Relaxed point defects in YNiSc (P-62m)

Each is one defect in a periodic cell, named by the atoms that it adds and removes. Nearby atoms may have rearranged, and its site needn't be the most stable one. Unless it was free, the lattice is the bulk crystal's, which may come from another functional.

One interstitial H atom (HNi6Sc6Y6), relaxed in r2SCAN with the lattice free:
19
Lattice="3.3956 -5.9249 0 6.829 0.0217 0 0 0 9.4464" pbc="T T T"
Sc 4.384 -4.322 2.31
Sc 8.469 -5.905 2.402
Ni 6.892 -3.922 2.36
Ni 3.476 -1.95 2.36
Sc 0.971 -1.576 2.402
Ni 3.467 -5.91 4.72
Y 6.194 -5.907 4.72
Y 2.106 -3.547 4.72
Y 5.495 -2.399 4.72
Sc 8.469 -5.905 7.038
Sc 0.971 -1.576 7.038
Sc 4.384 -4.322 7.13
Ni 6.892 -3.922 7.08
Ni 3.476 -1.95 7.08
Ni 3.46 -5.922 9.443
H 4.321 -4.431 9.443
Y 2.067 -3.539 9.443
Y 5.541 -2.319 9.443
Y 2.824 -0.012 9.443
